Relaxed crystal structures

YPd2Ga (Pnma), relaxed in PBE:
{"group": "Pnma", "cell": {"a": 7.391, "b": 7.179, "c": 5.609}, "sites": [["Y", "4c", 0.0294, 0.25, 0.1423], ["Pd", "8d", 0.1825, 0.052, 0.5903], ["Ga", "4c", 0.3838, 0.25, 0.8596]]}

YPt2Ga (Pnma), relaxed in PBE:
{"group": "Pnma", "cell": {"a": 7.333, "b": 7.169, "c": 5.644}, "sites": [["Y", "4c", 0.0259, 0.25, 0.143], ["Pt", "8d", 0.1865, 0.0515, 0.5853], ["Ga", "4c", 0.3842, 0.25, 0.8604]]}

YPt2Ga (P63/mmc), relaxed in PBE:
{"group": "P6_3/mmc", "cell": {"a": 4.389, "c": 9.131}, "sites": [["Y", "2c", "1/3", "2/3", 0.25], ["Ga", "2a", 0, 0, 0], ["Pt", "4f", "1/3", "2/3", 0.584]]}

Y2RhPtGa2 (Pmn21), relaxed in PBE:
{"group": "Pmn2_1", "cell": {"a": 4.428, "b": 6.831, "c": 7.721}, "sites": [["Y", "2a", 0, 0.7761, 0.695], ["Y", "2a", 0, 0.2716, 0.8158], ["Rh", "2a", 0, 0.0187, 0.3983], ["Pt", "2a", 0, 0.5232, 0.1155], ["Ga", "2a", 0, 0.9136, 0.0746], ["Ga", "2a", 0, 0.4026, 0.4371]]}

Y2RuIrGa2 (Pmn21), relaxed in PBE:
{"group": "Pmn2_1", "cell": {"a": 4.256, "b": 6.92, "c": 7.831}, "sites": [["Y", "2a", 0, 0.7696, 0.686], ["Y", "2a", 0, 0.2715, 0.8091], ["Ru", "2a", 0, 0.0222, 0.3885], ["Ir", "2a", 0, 0.5259, 0.107], ["Ga", "2a", 0, 0.9125, 0.0676], ["Ga", "2a", 0, 0.4067, 0.4256]]}

Y2RuIrGa2 (Pmc21), relaxed in PBE:
{"group": "Pmc2_1", "cell": {"a": 4.252, "b": 7.843, "c": 6.918}, "sites": [["Y", "2a", 0, 0.438, 0.0205], ["Y", "2b", 0.5, 0.0611, 0.9794], ["Ru", "2a", 0, 0.1404, 0.2762], ["Ir", "2b", 0.5, 0.3596, 0.7273], ["Ga", "2a", 0, 0.8227, 0.1579], ["Ga", "2b", 0.5, 0.6811, 0.8386]]}

Y2RuPtGa2 (Pmn21), relaxed in PBE:
{"group": "Pmn2_1", "cell": {"a": 4.35, "b": 6.908, "c": 7.779}, "sites": [["Y", "2a", 0, 0.7749, 0.69], ["Y", "2a", 0, 0.2682, 0.8079], ["Ru", "2a", 0, 0.0197, 0.3933], ["Pt", "2a", 0, 0.525, 0.1065], ["Ga", "2a", 0, 0.9191, 0.07], ["Ga", "2a", 0, 0.405, 0.428]]}

Y2RuIrGa2 (P21/m), relaxed in PBE:
{"group": "P2_1/m", "cell": {"a": 7.042, "b": 4.487, "c": 7.312, "beta": 88.79}, "sites": [["Y", "2e", 0.018, 0.25, 0.695], ["Y", "2e", 0.5079, 0.25, 0.8039], ["Ru", "2e", 0.3365, 0.25, 0.4323], ["Ir", "2e", 0.8176, 0.25, 0.0675], ["Ga", "2e", 0.1881, 0.25, 0.1099], ["Ga", "2e", 0.7005, 0.25, 0.4067]]}

Y2RuRhGa2 (Pmn21), relaxed in PBE:
{"group": "Pmn2_1", "cell": {"a": 4.513, "b": 7.112, "c": 7.21}, "sites": [["Y", "2a", 0, 0.7697, 0.6955], ["Y", "2a", 0, 0.2657, 0.8037], ["Ru", "2a", 0, 0.0871, 0.4377], ["Rh", "2a", 0, 0.5881, 0.0659], ["Ga", "2a", 0, 0.9495, 0.104], ["Ga", "2a", 0, 0.4457, 0.3962]]}
